Relaxed structures: PbTiO3/NaTa0.5Sb0.5O3 on AgNbO3(001)

Each layer is strained to the substrate's lattice, and an alloy is one ordered cell. In a superlattice, the layers' middles were held while the interfaces relaxed.

Bulk NaTa0.5Sb0.5O3, strained in its (001) plane, started from a⁻a⁻c⁺ tilts (NaTa0.5Sb0.5O3), relaxed in r2SCAN:
{"group": "P2_1/c", "cell": {"a": 5.555, "b": 5.555, "c": 9.487, "beta": 125.83}, "sites": [["Na", "4e", 0.2563, 0.0194, 0.7502], ["O", "4e", 0.1773, 0.0103, 0.2506], ["O", "4e", 0.2621, 0.7252, 0.0373], ["O", "4e", 0.3122, 0.225, 0.0369], ["Sb", "2d", 0.5, 0, 0.5], ["Ta", "2a", 0, 0, 0]]}

Bulk NaTa0.5Sb0.5O3, strained in its (001) plane, started from a⁻a⁻c⁻ tilts (NaTa0.5Sb0.5O3), relaxed in r2SCAN:
{"group": "P-1", "cell": {"a": 5.492, "b": 5.493, "c": 5.493, "alpha": 91.31, "beta": 119.25, "gamma": 119.24}, "sites": [["Na", "2i", 0.4904, 0.25, 0.7404], ["O", "2i", 0.0002, 0.2098, 0.7097], ["O", "2i", 0.0782, 0.7494, 0.8277], ["O", "2i", 0.4999, 0.7098, 0.7095], ["Sb", "1g", 0, 0.5, 0.5], ["Ta", "1a", 0, 0, 0]]}

A superlattice of the two layers (11 Na, 72 O, 13 Pb, 5 Sb, 6 Ta and 13 Ti atoms), relaxed in r2SCAN:
120
Lattice="5.555 0 0 0 5.555 0 -0.0042 0 46.7492" pbc="T T T"
Ti 2.742 2.676 0.082
Ta 5.544 5.486 0.055
O 4.133 1.393 0.167
O 4.203 4.155 0.191
Na 5.523 2.649 1.912
O 2.441 2.811 1.927
Na 2.787 5.408 1.913
O 0.38 0.083 1.955
O 4.004 1.224 3.576
O 4.323 4.009 3.565
Ta 2.776 2.769 3.85
Sb 5.546 5.551 3.868
O 1.229 1.538 4.142
O 1.538 4.313 4.124
Na 2.741 0.109 5.776
O 3.187 2.72 5.782
Na 0.03 2.889 5.778
O 5.139 5.487 5.774
O 1.247 1.526 7.404
O 1.528 4.305 7.408
Ta 5.553 0 7.692
Sb 2.776 2.777 7.692
O 4.024 1.25 7.975
O 4.305 4.029 7.979
O 0.405 0.057 9.619
Na 5.519 2.67 9.616
O 2.369 2.835 9.61
Na 2.81 5.447 9.613
O 4.024 1.251 11.25
O 4.305 4.027 11.254
Sb 5.553 0 11.537
Ta 2.775 2.777 11.537
O 1.246 1.528 11.821
O 1.527 4.304 11.825
Na 2.741 0.108 13.462
O 3.182 2.72 13.465
Na 0.031 2.885 13.459
O 5.145 5.498 13.456
O 1.236 1.535 15.087
O 1.537 4.316 15.117
Ta 5.547 0.005 15.376
Sb 2.777 2.776 15.376
O 4.008 1.235 15.646
O 4.317 4.017 15.664
O 0.366 0.098 17.305
Na 5.538 2.677 17.3
O 2.398 2.805 17.288
Na 2.79 5.444 17.285
O 4.004 1.236 19.005
O 4.319 4.024 18.971
Sb -0.002 0.004 19.221
Ta 2.773 2.773 19.228
O 1.563 4.349 19.379
O 1.215 1.571 19.48
O 3.025 2.831 21.166
O 5.379 5.488 21.166
Pb 2.707 5.536 21.344
Na 5.489 2.779 21.369
O 1.411 1.438 23.002
Ti 2.686 2.745 23.127
O 1.481 4.229 23.062
Ti 5.444 5.526 23.142
O 4.198 1.396 23.223
O 4.226 4.17 23.251
O 0.164 0.052 25.094
Pb 5.353 2.687 25.075
O 2.761 2.805 25.1
Pb 2.61 5.447 25.124
O 4.234 1.431 27.008
O 4.22 4.178 27.001
O 1.441 1.398 27.149
Ti 2.675 2.736 27.069
O 1.461 4.212 27.127
Ti 5.453 5.521 27.066
O 5.51 0.021 29.031
Pb 5.438 2.715 29.029
O 2.92 2.807 29.034
Pb 2.642 5.491 29.045
O 1.379 1.394 30.915
O 1.39 4.171 30.915
Ti 5.551 0 30.997
Ti 2.773 2.777 30.997
O 4.157 1.384 31.079
O 4.167 4.161 31.079
O 0.11 0 32.966
Pb 2.776 0 32.966
O 2.659 2.778 32.966
Pb 5.548 2.777 32.966
Ti 5.551 0 34.935
O 4.157 1.384 34.853
Ti 2.773 2.777 34.935
O 4.167 4.161 34.853
O 1.379 1.394 35.017
O 1.39 4.171 35.017
Pb 2.77 0 36.904
O 5.436 0 36.904
Pb -0.001 2.778 36.904
O 2.888 2.777 36.904
O 1.369 1.456 38.787
O 1.407 4.239 38.785
O 4.179 1.448 38.943
Ti 2.773 2.683 38.877
O 4.16 4.224 38.941
Ti 5.545 5.464 38.852
O 0.119 0.088 40.84
Pb 5.548 2.579 40.826
O 2.671 2.877 40.834
Pb 2.752 5.34 40.829
O 4.206 1.474 42.716
O 4.149 4.249 42.708
Ti 2.776 2.661 42.843
Ti 5.533 5.449 42.775
O 1.38 1.457 42.899
O 1.401 4.243 42.898
Pb 5.528 2.613 44.742
O 5.399 0.077 44.785
O 2.949 2.874 44.76
Pb 2.738 5.353 44.751
O 1.34 1.481 46.558
O 1.455 4.247 46.573
